Relaxed structures: P-43m Cu3NbS4(110) on R-3c Ba3W2O9(11-23)

3 cells of Cu3NbS4(110) on 1 of Ba3W2O9(11-23), with [1-10] along [01-1-1]; the film is strained by −0.5% and −4.5% in the plane and +2.1% along its normal. The learned potential PET-MAD placed the film on the substrate, for up to three pairs of terminations. DFT then relaxed up to 6 Å on each side of the interface, with the rest of the substrate held and the rest of the film rigid, and the same atoms of each slab alone.

The interface (36 Ba, 45 Cu, 15 Nb, 108 O, 60 S and 24 W atoms), relaxed in r2SCAN+rVV10:
288
Lattice="7.4355 0 0 -0.5753 16.0933 0 0 0 56" pbc="T T F"
O 3.877 14.626 6.817
O 1.088 14.012 7.688
W 2.544 15.011 7.918
O 2.795 0.661 8.034
O 3.672 3.433 8.097
O 4.86 6.156 8.292
Ba 5.936 13.717 8.357
O -0.318 11.528 8.517
O 4.727 10.418 8.914
Ba 1.237 2.838 9.227
W 4.267 4.713 9.17
O 0.395 9.067 9.243
O 7.195 0.211 9.299
O 2.369 5.433 9.401
Ba 3.358 8.235 9.481
O 3.258 14.51 9.491
W 6.401 10.197 9.636
O 5.875 3.955 9.685
Ba 1.838 12.053 9.849
Ba 4.689 1.318 9.985
Ba 7 6.663 10.021
O 5.688 8.723 10.697
O 3.372 3.56 10.82
O 0.39 14.213 10.824
O 2.017 0.727 10.935
O 4.351 5.903 10.948
W -0.159 15.944 10.949
O 6.909 11.175 11.091
O 0.88 4.427 11.457
W 2.47 5.317 11.467
O 1.944 7.062 11.537
O 6.988 1.618 11.633
O 2.905 9.931 11.563
O 4.106 12.485 11.64
O 5.44 15.367 11.603
Ba 5.589 3.981 12.59
O 4.508 1.24 12.685
W 3.611 11.142 12.729
O 6.708 6.639 12.772
Ba 0.4 9.363 12.752
O 1.713 11.994 12.838
Ba 2.697 14.683 12.752
O 0.011 15.846 13.05
Ba 6.447 13.122 13.084
W 6.114 0.565 13.206
Ba 1.824 2.372 13.233
O 3.057 5.018 13.157
Ba 4.181 7.733 13.278
O 5.177 10.406 13.257
O 6.742 1.835 14.332
O 2.722 10.131 14.321
O 3.723 12.479 14.321
O 5.044 15.319 14.323
O 0.4 4.629 14.431
W -0.087 6.376 14.445
O 1.504 7.246 14.422
O 0.222 11.036 14.929
W 1.813 11.905 14.905
O 1.326 13.652 14.92
O 2.994 0.354 15.019
O 4.117 2.962 15.028
O 5.439 5.803 15.03
O 6.44 8.151 15.03
W 3.63 1.622 16.148
Ba 2.722 5.148 16.105
O 3.939 7.838 16.074
Ba 4.986 10.553 16.072
Ba -0.118 15.929 16.105
O 1.721 2.436 16.236
O 6.137 13.223 16.173
O 0.005 6.337 16.521
W 5.531 7.151 16.608
O 2.449 11.643 16.583
O 5.222 0.935 16.682
Ba 6.439 3.625 16.651
Ba 1.269 8.937 16.651
Ba 3.6 14.313 16.684
O 2.722 0.622 17.727
O 3.723 2.97 17.727
O 5.044 5.811 17.729
O 6.167 8.419 17.738
O -0.176 11.214 17.837
O 0.929 13.831 17.828
W 6.773 12.961 17.851
O 0.222 1.527 18.335
W 1.813 2.397 18.311
O 1.326 4.144 18.326
O 2.419 6.938 18.425
O 3.542 9.547 18.434
O 4.863 12.387 18.436
O 5.864 14.736 18.436
Ba 4.986 1.044 19.478
Ba -0.118 6.42 19.512
Ba 2.147 11.733 19.512
O 3.364 14.422 19.48
O 6.137 3.715 19.579
W 3.055 8.206 19.554
O 1.145 9.021 19.642
O 6.865 12.921 19.927
O 2.449 2.134 19.989
W 4.956 13.736 20.014
Ba 3.6 4.805 20.09
O 4.647 7.519 20.088
Ba 5.864 10.209 20.057
Ba 0.693 15.522 20.057
O 2.147 7.206 21.133
O 3.148 9.555 21.133
O 4.469 12.395 21.135
O 5.592 15.004 21.144
O 7.26 1.705 21.243
O 0.929 4.322 21.234
W 6.773 3.452 21.257
O 7.082 8.111 21.741
W 1.238 8.981 21.717
O 0.751 10.728 21.732
O 3.542 0.038 21.84
O 4.863 2.879 21.842
O 5.864 5.227 21.842
O 1.844 13.523 21.831
Ba 2.153 2.212 22.928
O 3.414 4.931 22.901
Ba 4.413 7.62 22.877
Ba 6.743 12.967 22.907
O 5.521 10.328 23
W 2.481 14.79 22.952
O 0.548 15.581 23.014
O 6.865 3.422 23.323
Ba 5.882 0.698 23.384
O 1.865 8.698 23.398
W 4.978 4.21 23.464
Ba 0.67 5.994 23.464
O 4.057 14.08 23.491
Ba 2.985 11.393 23.561
O 3.124 0.021 24.512
O 1.529 13.755 24.494
O 4.511 2.873 24.593
O 5.577 5.476 24.613
O 6.643 8.299 24.646
W 6.108 10.031 24.687
O 0.264 10.914 24.701
O 0.697 1.155 25.104
O 1.977 4.149 25.089
O 6.422 14.69 25.11
W 0.61 15.494 25.082
O 4.243 9.442 25.238
O 5.21 11.802 25.333
O 2.98 6.745 25.811
Ba 1.558 8.822 26.231
Ba 3.854 14.173 26.24
O 0.495 6.133 26.401
O 2.746 11.434 26.385
W 2.114 5.21 26.512
Ba 6.419 3.632 26.725
O 1.278 15.208 26.725
O 6.21 9.962 26.771
Ba 5.27 7.272 26.866
W 4.371 10.79 26.949
Ba 2.608 1.854 26.951
Ba -0.007 12.592 27.023
O 4.942 0.688 27.153
O 3.822 4.843 27.444
O 1.371 3.982 27.685
O 0.047 1.545 27.88
O 3.785 9.338 27.942
O 4.888 12.089 28.015
O 6.072 14.716 27.959
W 6.273 0.318 28.309
Cu 3.065 4.826 29.282
S 1.276 6.315 29.565
Cu 3.01 9.835 29.616
S 1.378 11.404 29.567
S 2.159 0.688 29.741
O 5.669 0.549 29.96
Cu 3.493 15.821 30.501
S 3.347 3.637 31.218
Nb 1.312 4.778 31.319
Cu 1.628 2.076 31.511
S 7.05 3.252 31.477
Nb 1.133 10.065 31.455
Cu 1.104 12.737 31.538
S 6.649 14.032 31.471
Nb 1.055 15.404 31.493
Cu 1.2 7.416 31.595
S 6.735 8.703 31.554
S 3.072 8.752 31.562
S 2.97 14.063 31.743
Cu 3.233 4.68 33.35
S 1.336 5.956 33.333
S 1.505 0.672 33.378
Cu 6.965 4.541 33.4
Cu 6.734 9.999 33.442
S 1.13 11.369 33.376
Cu 6.542 15.341 33.389
S 5.249 0.657 33.516
S 5.096 6.004 33.507
Cu 2.983 10.031 33.478
S 4.857 11.386 33.518
Cu 2.759 15.429 33.565
Cu 5.146 1.999 35.411
S 3.231 3.316 35.41
S 6.994 3.382 35.406
Nb 5.092 4.69 35.407
Cu 4.954 7.363 35.411
S 3.039 8.681 35.41
S 6.802 8.746 35.406
Nb 4.9 10.054 35.407
Cu 4.762 12.728 35.411
S 2.848 14.045 35.41
S 6.61 14.111 35.406
Nb 4.708 15.418 35.407
S 5.255 0.641 37.309
S 5.063 6.005 37.309
S 4.871 11.37 37.309
S 1.537 0.642 37.443
Cu 3.215 4.633 37.359
Cu 6.933 4.627 37.391
S 1.345 6.006 37.443
Cu 3.024 9.997 37.359
Cu 6.741 9.992 37.391
S 1.153 11.37 37.443
Cu 2.832 15.361 37.359
Cu 6.55 15.356 37.391
Cu 1.428 1.999 39.346
S 6.949 3.316 39.345
S 3.276 3.382 39.341
Nb 1.374 4.69 39.342
Cu 1.236 7.363 39.346
S 3.084 8.746 39.341
S 6.757 8.681 39.345
Nb 1.182 10.054 39.342
Cu 1.044 12.728 39.346
S 6.565 14.045 39.345
S 2.893 14.111 39.341
Nb 0.99 15.418 39.342
S 1.537 0.641 41.244
S 1.345 6.005 41.244
S 1.153 11.37 41.244
Cu 3.215 4.627 41.326
Cu 6.933 4.633 41.295
Cu 3.024 9.992 41.326
Cu 6.741 9.997 41.295
Cu 2.832 15.356 41.326
Cu 6.55 15.361 41.295
S 5.255 0.642 41.378
S 5.063 6.006 41.378
S 4.871 11.37 41.378
Cu 5.146 1.999 43.281
S 3.231 3.316 43.28
S 6.994 3.382 43.276
Nb 5.092 4.69 43.277
Cu 4.954 7.363 43.281
S 3.039 8.681 43.28
S 6.802 8.746 43.276
Nb 4.9 10.054 43.277
Cu 4.762 12.728 43.281
S 2.848 14.045 43.28
S 6.61 14.111 43.276
Nb 4.708 15.418 43.277
S 5.253 0.646 45.168
Cu 3.171 4.672 45.201
S 5.062 6.01 45.168
Cu 2.98 10.037 45.201
S 4.87 11.375 45.168
Cu 2.788 15.401 45.201
Cu 6.928 4.564 45.286
Cu 6.736 9.928 45.286
Cu 6.545 15.293 45.286
S 1.493 0.614 45.369
S 1.302 5.978 45.369
S 1.11 11.343 45.369
S 3.356 3.416 47.118
S 3.164 8.78 47.118
S 2.972 14.144 47.118
Cu 1.531 1.997 47.211
S 7.013 3.252 47.188
Cu 1.339 7.362 47.211
S 6.821 8.616 47.188
Cu 1.147 12.726 47.211
S 6.63 13.981 47.188
Nb 1.354 4.677 47.288
Nb 1.162 10.042 47.288
Nb 0.97 15.406 47.288
Cu 3.485 5.008 48.664
Cu 3.293 10.373 48.664
Cu 3.101 15.737 48.664
S 1.814 0.736 49.133
S 1.623 6.1 49.133
S 1.431 11.464 49.133

The strained slab of P-43m Cu3NbS4(110) alone (45 Cu, 15 Nb and 60 S atoms), relaxed in r2SCAN+rVV10:
120
Lattice="7.4355 0 0 -0.5753 16.0933 0 0 0 33.6" pbc="T T F"
S 1.768 0.708 7.017
S 1.588 6.074 7.019
S 1.39 11.437 7.017
Cu 3.401 4.902 7.434
Cu 3.204 10.267 7.43
Cu 3.007 15.63 7.424
Cu 1.473 1.98 8.941
S 6.947 3.233 8.947
Nb 1.294 4.663 8.869
Cu 1.286 7.344 8.942
S 6.757 8.594 8.95
Nb 1.101 10.027 8.869
Cu 1.092 12.709 8.94
S 6.563 13.959 8.95
Nb 0.908 15.391 8.868
S 3.294 3.39 9.041
S 3.103 8.758 9.04
S 2.909 14.122 9.036
S 1.432 0.603 10.795
S 1.241 5.968 10.796
S 1.048 11.333 10.795
Cu 6.869 4.548 10.852
Cu 3.097 4.652 10.947
Cu 6.678 9.911 10.852
Cu 2.905 10.018 10.947
Cu 6.486 15.276 10.853
Cu 2.714 15.382 10.945
S 5.188 0.619 10.971
S 4.996 5.983 10.971
S 4.804 11.348 10.972
Cu 5.085 1.971 12.869
S 3.17 3.289 12.867
S 6.933 3.354 12.864
Nb 5.03 4.662 12.865
Cu 4.893 7.336 12.869
S 2.978 8.653 12.867
S 6.741 8.719 12.864
Nb 4.839 10.026 12.865
Cu 4.701 12.7 12.869
S 2.787 14.018 12.867
S 6.549 14.083 12.864
Nb 4.647 15.391 12.865
S 5.194 0.613 14.767
Cu 3.154 4.605 14.817
Cu 6.872 4.6 14.849
S 5.002 5.978 14.767
Cu 2.963 9.97 14.817
Cu 6.68 9.964 14.849
S 4.81 11.342 14.767
Cu 2.771 15.334 14.817
Cu 6.488 15.329 14.849
S 1.476 0.614 14.9
S 1.284 5.979 14.9
S 1.092 11.343 14.9
Cu 1.367 1.971 16.804
S 6.888 3.289 16.802
S 3.215 3.354 16.799
Nb 1.313 4.662 16.8
Cu 1.175 7.336 16.804
S 3.023 8.719 16.799
S 6.696 8.653 16.802
Nb 1.121 10.026 16.8
Cu 0.983 12.7 16.804
S 6.504 14.018 16.802
S 2.832 14.083 16.799
Nb 0.929 15.391 16.8
S 1.476 0.613 18.702
S 1.284 5.978 18.702
S 1.092 11.342 18.702
S 5.194 0.614 18.835
Cu 3.154 4.6 18.784
Cu 6.872 4.605 18.752
S 5.002 5.979 18.835
Cu 2.962 9.964 18.784
Cu 6.68 9.97 18.752
S 4.81 11.343 18.835
Cu 2.771 15.329 18.784
Cu 6.489 15.334 18.752
Cu 5.085 1.971 20.739
S 3.17 3.289 20.738
S 6.933 3.354 20.734
Nb 5.03 4.662 20.735
Cu 4.893 7.336 20.739
S 2.978 8.653 20.738
S 6.741 8.719 20.734
Nb 4.839 10.026 20.735
Cu 4.701 12.7 20.739
S 2.787 14.018 20.738
S 6.549 14.083 20.734
Nb 4.647 15.391 20.735
S 5.192 0.618 22.626
S 5 5.983 22.626
S 4.809 11.347 22.626
Cu 6.867 4.537 22.744
Cu 3.11 4.645 22.659
Cu 6.675 9.901 22.744
Cu 2.919 10.009 22.659
Cu 6.484 15.265 22.744
Cu 2.727 15.374 22.659
S 1.432 0.586 22.826
S 1.241 5.951 22.826
S 1.049 11.315 22.826
S 6.952 3.224 24.646
S 3.295 3.388 24.576
S 6.76 8.589 24.646
S 3.103 8.752 24.576
S 6.568 13.953 24.646
S 2.911 14.117 24.576
Cu 1.47 1.97 24.669
Nb 1.293 4.65 24.745
Cu 1.278 7.334 24.669
Nb 1.101 10.014 24.745
Cu 1.086 12.699 24.669
Nb 0.909 15.379 24.745
Cu 3.424 4.981 26.121
Cu 3.232 10.345 26.121
Cu 3.04 15.71 26.121
S 1.753 0.708 26.591
S 1.561 6.072 26.591
S 1.37 11.437 26.591
